Relaxed surfaces of BiTeZr8Ge11Ga3 (Amm2)

Miller indices refer to the conventional cell with roughly a = 3.8 Å, b = 3.8 Å, c = 127.9 Å. A slab's termination, or an adsorbate's site, needn't be the most stable one. Unless it was free, the lattice is the bulk crystal's, which may come from another functional.

A (001) slab (2 Bi, 6 Ga, 22 Ge, 2 Te and 16 Zr atoms), relaxed in r2SCAN with the first 42 atoms held:
48
Lattice="3.784 0 0 0 3.8137 0 0 0 77.2311" pbc="T T F"
Zr 1.892 0 13.165
Ge 0 1.907 13.906
Ge 1.892 1.907 15.713
Zr 0 0 16.295
Ga 1.892 0 18.528
Ge 0 1.907 18.535
Zr 1.892 1.907 20.743
Ge 0 0 21.407
Ge 1.892 0 23.287
Zr 0 1.907 23.757
Ga 0 0 26.042
Ga 1.892 1.907 26.006
Zr 1.892 0 28.329
Ge 0 1.907 28.736
Ge 1.892 1.907 30.637
Zr 0 0 31.242
Zr 1.892 1.907 33.422
Ge 0 0 34.018
Ge 1.892 0 35.83
Zr 0 1.907 36.462
Ge 0 0 38.709
Ga 1.892 1.907 38.686
Zr 1.892 0 40.927
Ge 0 1.907 41.549
Ge 1.892 1.907 43.383
Zr 0 0 44.004
Ga 1.892 0 46.232
Ge 0 1.907 46.236
Zr 1.892 1.907 48.459
Ge 0 0 49.075
Ge 1.892 0 50.903
Zr 0 1.907 51.547
Ge 0 0 53.769
Ga 1.892 1.907 53.768
Zr 1.892 0 56.004
Ge 0 1.907 56.597
Ge 1.892 1.907 58.398
Zr 0 0 59.162
Ge 1.892 0 61.365
Ge 0 1.907 61.357
Zr 1.892 1.907 63.503
Te 0 0 64.825
Te 1.892 0 7.501
Zr 0 1.907 8.825
Ge 0 0 10.964
Ge 1.892 1.907 10.969
Bi 1.892 1.907 68.006
Bi 0 0 69.683
